Relaxed structures: Ba3FeO4

In Ba3FeO4, one Fe atom in 4 was replaced by Al, Cu or Ga. All runs used one cell of 32 atoms, in which the atoms and the lattice relaxed.

Ba3FeO4 (R-3c), spin-polarized, relaxed in r2SCAN:
{"group": "R-3c", "cell": {"a": 7.875, "c": 16.809}, "sites": [["Ba", "18e", 0, 0.4176, 0.25], ["Fe", "6a", 0, 0, 0.25], ["O", "6b", 0, 0, 0], ["O", "18e", 0, 0.2342, 0.75]]}

Al substituting for Fe in Ba3FeO4 (R-3c), 1 in 4, spin-polarized, relaxed in r2SCAN:
{"group": "R32", "cell": {"a": 7.855, "c": 33.799}, "sites": [["Al", "3a", 0, 0, 0], ["Ba", "9d", 0, 0.5752, 0], ["Ba", "9e", 0, 0.5825, 0.5], ["Ba", "18f", 0.0045, 0.4197, 0.2484], ["Fe", "3b", 0, 0, 0.5], ["Fe", "6c", 0, 0, 0.2505], ["O", "6c", 0, 0, 0.1241], ["O", "6c", 0, 0, 0.3734], ["O", "9d", 0, 0.2178, 0], ["O", "9e", 0, 0.2362, 0.5], ["O", "18f", 0.0017, 0.7651, 0.749]]}

Al substituting for Fe in Ba3FeO4 (R-3c), 1 in 4, spin-polarized, relaxed in PBEsol:
{"group": "R32", "cell": {"a": 7.777, "c": 33.202}, "sites": [["Al", "3b", 0, 0, 0.5], ["Ba", "9d", 0, 0.5848, 0], ["Ba", "9e", 0, 0.5751, 0.5], ["Ba", "18f", 0.0068, 0.4177, 0.7478], ["Fe", "3a", 0, 0, 0], ["Fe", "6c", 0, 0, 0.2495], ["O", "6c", 0, 0, 0.1267], ["O", "6c", 0, 0, 0.3776], ["O", "9d", 0, 0.238, 0], ["O", "9e", 0, 0.2196, 0.5], ["O", "18f", 0.0027, 0.7645, 0.249]]}

Cu substituting for Fe in Ba3FeO4 (R-3c), 1 in 4, spin-polarized, relaxed in r2SCAN:
{"group": "R32", "cell": {"a": 7.871, "c": 33.494}, "sites": [["Ba", "9d", 0, 0.5826, 0], ["Ba", "9e", 0, 0.5872, 0.5], ["Ba", "18f", 0.0003, 0.4171, 0.7505], ["Cu", "3b", 0, 0, 0.5], ["Fe", "3a", 0, 0, 0], ["Fe", "6c", 0, 0, 0.2501], ["O", "6c", 0, 0, 0.1249], ["O", "6c", 0, 0, 0.3759], ["O", "9d", 0, 0.2342, 0], ["O", "9e", 0, 0.2372, 0.5], ["O", "18f", 0.0003, 0.7662, 0.7498]]}

Cu substituting for Fe in Ba3FeO4 (R-3c), 1 in 4, spin-polarized, relaxed in PBEsol:
{"group": "R32", "cell": {"a": 7.777, "c": 33.114}, "sites": [["Ba", "9d", 0, 0.5817, 0], ["Ba", "9e", 0, 0.5929, 0.5], ["Ba", "18f", 0.0001, 0.4167, 0.7518], ["Cu", "3b", 0, 0, 0.5], ["Fe", "3a", 0, 0, 0], ["Fe", "6c", 0, 0, 0.2507], ["O", "6c", 0, 0, 0.1225], ["O", "6c", 0, 0, 0.3752], ["O", "9d", 0, 0.2315, 0], ["O", "9e", 0, 0.2465, 0.5], ["O", "18f", 0.0014, 0.7687, 0.7492]]}

Ga substituting for Fe in Ba3FeO4 (R-3c), 1 in 4, spin-polarized, relaxed in r2SCAN:
{"group": "R32", "cell": {"a": 7.867, "c": 33.737}, "sites": [["Ba", "9d", 0, 0.5822, 0], ["Ba", "9e", 0, 0.5775, 0.5], ["Ba", "18f", 0.0011, 0.4187, 0.2503], ["Fe", "3a", 0, 0, 0], ["Fe", "6c", 0, 0, 0.2494], ["Ga", "3b", 0, 0, 0.5], ["O", "6c", 0, 0, 0.1261], ["O", "6c", 0, 0, 0.3739], ["O", "9d", 0, 0.2344, 0], ["O", "9e", 0, 0.232, 0.5], ["O", "18f", 0.002, 0.7662, 0.2493]]}

Ga substituting for Fe in Ba3FeO4 (R-3c), 1 in 4, spin-polarized, relaxed in PBEsol:
{"group": "R32", "cell": {"a": 7.781, "c": 33.253}, "sites": [["Ba", "9d", 0, 0.5843, 0], ["Ba", "9e", 0, 0.5764, 0.5], ["Ba", "18f", 0.0058, 0.4175, 0.748], ["Fe", "3a", 0, 0, 0], ["Fe", "6c", 0, 0, 0.2493], ["Ga", "3b", 0, 0, 0.5], ["O", "6c", 0, 0, 0.1262], ["O", "6c", 0, 0, 0.3766], ["O", "9d", 0, 0.237, 0], ["O", "9e", 0, 0.23, 0.5], ["O", "18f", 0.0034, 0.765, 0.249]]}
